Relaxed structures: R-3m Sb2Te3(0001) on Fm-3m Mg2Si(111)

1 cell of Sb2Te3(0001) on 1 of Mg2Si(111), with [2-1-10] along [10-1]; the film is strained by +4.4% and +4.4% in the plane and −6.1% along its normal. The learned potential PET-MAD placed the film on the substrate, for up to three pairs of terminations. DFT then relaxed up to 6 Å on each side of the interface, with the rest of the substrate held and the rest of the film rigid, and the same atoms of each slab alone.

The interface (14 Mg, 6 Sb, 7 Si and 9 Te atoms), relaxed in r2SCAN+rVV10:
36
Lattice="4.4702 0 0 -2.2351 3.8713 0 0 0 67.2" pbc="T T F"
Mg 0 2.584 7.187
Si 0 0.001 7.866
Mg 2.236 1.291 8.857
Mg 0.001 0.001 10.636
Si 2.236 1.291 11.569
Mg 0 2.581 12.465
Mg 2.235 1.29 14.29
Si 0 2.581 15.202
Mg 0 0 16.115
Mg 0 2.581 17.94
Si 0 0 18.852
Mg 2.235 1.29 19.765
Mg 0 0 21.59
Si 2.235 1.29 22.502
Mg 0 2.581 23.415
Mg 2.235 1.29 25.24
Si 0.005 2.577 26.135
Mg -2.227 3.865 27.096
Mg -0.004 2.58 28.914
Si -2.232 3.866 29.812
Mg 2.249 1.279 30.7
Te 2.272 1.237 33.571
Sb 0.026 2.528 35.185
Te -2.206 3.823 36.993
Sb 2.26 1.241 38.941
Te 0.025 2.534 40.551
Te 2.261 3.824 43.31
Sb 2.261 1.242 44.922
Te 0.025 2.534 46.804
Sb 2.26 3.822 48.688
Te 2.26 1.243 50.299
Te 0.026 2.534 53.058
Sb 2.261 3.822 54.67
Te 2.259 1.243 56.554
Sb 0.025 2.531 58.459
Te -2.208 3.826 60.064

The strained slab of R-3m Sb2Te3(0001) alone (6 Sb and 9 Te atoms), relaxed in r2SCAN+rVV10:
15
Lattice="4.4702 0 0 -2.2351 3.8713 0 0 0 40.32" pbc="T T F"
Te 2.267 1.244 6.903
Sb 0.029 2.538 8.506
Te -2.206 3.829 10.408
Sb 2.263 1.239 12.294
Te 0.029 2.531 13.904
Te -2.206 3.822 16.663
Sb 2.264 1.24 18.275
Te 0.029 2.532 20.157
Sb 2.263 3.82 22.041
Te 2.264 1.241 23.652
Te 0.029 2.532 26.411
Sb -2.206 3.82 28.023
Te 2.263 1.241 29.907
Sb 0.029 2.529 31.812
Te -2.204 3.824 33.417
